Relaxed structures from a DFT study of the gas-phase reaction MoH2Cp2 + B(OH)(OSiH3)2 → MoH(OB(OSiH3)2)Cp2 + H2; second reactant: a molecular model of boron's hydroxyl, surface modeled: silica

They can include metastable forms and fragments. Learned potentials proposed many of the starting structures.

A free molecule (1 B, 10 C, 17 H, 1 Mo, 3 O and 2 Si atoms, singlet), relaxed in ωB97X-D3(BJ):
34
pbc="F F F"
Mo -1.03 0.152 0.496
C -2.527 -1.237 -0.572
H -2.553 -2.317 -0.446
C -1.866 -0.532 -1.602
H -1.19 -0.978 -2.328
C -2.078 0.857 -1.438
H -1.683 1.641 -2.08
C -2.921 1.047 -0.294
H -3.325 1.997 0.052
C -3.204 -0.253 0.232
H -3.878 -0.469 1.056
C -0.585 -0.969 2.457
H -0.62 -2.051 2.567
C 0.565 -0.192 2.192
H 1.55 -0.584 1.952
C 0.214 1.179 2.144
H 0.899 1.996 1.937
C -1.189 1.286 2.413
H -1.752 2.211 2.513
C -1.678 -0.046 2.614
H -2.689 -0.312 2.91
H -0.328 1.538 -0.07
O 0.588 -0.676 -0.516
B 1.793 -0.197 -0.797
O 2.581 -0.822 -1.773
Si 2.025 -2.144 -2.587
H 0.788 -1.838 -3.356
H 1.76 -3.289 -1.679
H 3.087 -2.53 -3.551
O 2.388 0.887 -0.159
Si 3.876 1.501 -0.51
H 3.96 1.97 -1.917
H 4.953 0.511 -0.254
H 4.072 2.663 0.396

The reactants' complex (1 B, 10 C, 19 H, 1 Mo, 3 O and 2 Si atoms, singlet), relaxed in ωB97X-D3(BJ):
36
pbc="F F F"
Mo -0.319 0.178 -1.845
C -1.484 -1.45 -0.686
H -2.083 -1.239 0.196
C -0.089 -1.749 -0.677
H 0.529 -1.868 0.21
C 0.302 -1.951 -2.042
H 1.295 -2.239 -2.38
C -0.845 -1.764 -2.883
H -0.888 -1.879 -3.964
C -1.944 -1.463 -2.03
H -2.964 -1.265 -2.352
C 0.581 2.281 -1.478
H 0.25 2.943 -0.68
C 0.063 2.252 -2.8
H -0.728 2.892 -3.185
C 0.748 1.241 -3.533
H 0.603 1.004 -4.585
C 1.707 0.654 -2.642
H 2.426 -0.119 -2.905
C 1.6 1.293 -1.363
H 2.212 1.108 -0.482
H -1.748 0.831 -2.407
H -1.089 0.877 -0.526
O 0.514 0.884 1.643
H 0.099 0.687 0.777
B 0.077 0.113 2.673
O -0.852 -0.885 2.493
Si -1.451 -1.9 3.655
H -0.367 -2.731 4.236
H -2.13 -1.136 4.73
H -2.433 -2.775 2.97
O 0.587 0.327 3.933
Si 1.707 1.466 4.369
H 1.2 2.833 4.097
H 1.934 1.297 5.824
H 2.982 1.251 3.639
